Relaxed crystal structures

Sc2AsCl2 (P-3m1), relaxed in r2SCAN+rVV10:
{"group": "P-3m1", "cell": {"a": 3.748, "c": 9.064}, "sites": [["Sc", "2d", "1/3", "2/3", 0.1674], ["As", "1a", 0, 0, 0], ["Cl", "2d", "1/3", "2/3", 0.6648]]}

Li4H (P-3m1), relaxed in r2SCAN+rVV10:
{"group": "P-3m1", "cell": {"a": 2.918, "c": 10.258}, "sites": [["H", "1a", 0, 0, 0], ["Li", "2d", "1/3", "2/3", 0.115], ["Li", "2d", "1/3", "2/3", 0.627]]}

Li3H2 (P-3m1), relaxed in r2SCAN+rVV10:
{"group": "P-3m1", "cell": {"a": 2.83, "c": 7.337}, "sites": [["Li", "1a", 0, 0, 0], ["H", "2d", "1/3", "2/3", 0.1618], ["Li", "2d", "1/3", "2/3", 0.6809]]}

Li3F2 (P-3m1), relaxed in PBE:
{"group": "P-3m1", "cell": {"a": 2.887, "c": 7.406}, "sites": [["Li", "1a", 0, 0, 0], ["F", "2d", "1/3", "2/3", 0.1586], ["Li", "2d", "1/3", "2/3", 0.6829]]}

Na3F2 (P-3m1), relaxed in PBE:
{"group": "P-3m1", "cell": {"a": 3.385, "c": 8.641}, "sites": [["Na", "1a", 0, 0, 0], ["F", "2d", "1/3", "2/3", 0.156], ["Na", "2d", "1/3", "2/3", 0.6858]]}

K3F2 (P-3m1), relaxed in r2SCAN+rVV10:
{"group": "P-3m1", "cell": {"a": 3.869, "c": 10.007}, "sites": [["K", "1a", 0, 0, 0], ["F", "2d", "1/3", "2/3", 0.1477], ["K", "2d", "1/3", "2/3", 0.7026]]}

Sc2NF2 (P-3m1), relaxed in PBE:
{"group": "P-3m1", "cell": {"a": 3.199, "c": 7.663}, "sites": [["Sc", "2d", "1/3", "2/3", 0.1596], ["N", "1a", 0, 0, 0], ["F", "2d", "1/3", "2/3", 0.6849]]}

Li3F2 (P-3m1), relaxed in r2SCAN+rVV10:
{"group": "P-3m1", "cell": {"a": 2.826, "c": 7.326}, "sites": [["Li", "1a", 0, 0, 0], ["F", "2d", "1/3", "2/3", 0.1565], ["Li", "2d", "1/3", "2/3", 0.685]]}

Sc2NF2 (P-3m1), relaxed in r2SCAN+rVV10:
{"group": "P-3m1", "cell": {"a": 3.186, "c": 6.803}, "sites": [["Sc", "2d", "1/3", "2/3", 0.179], ["N", "1a", 0, 0, 0], ["F", "2d", "1/3", "2/3", 0.6504]]}
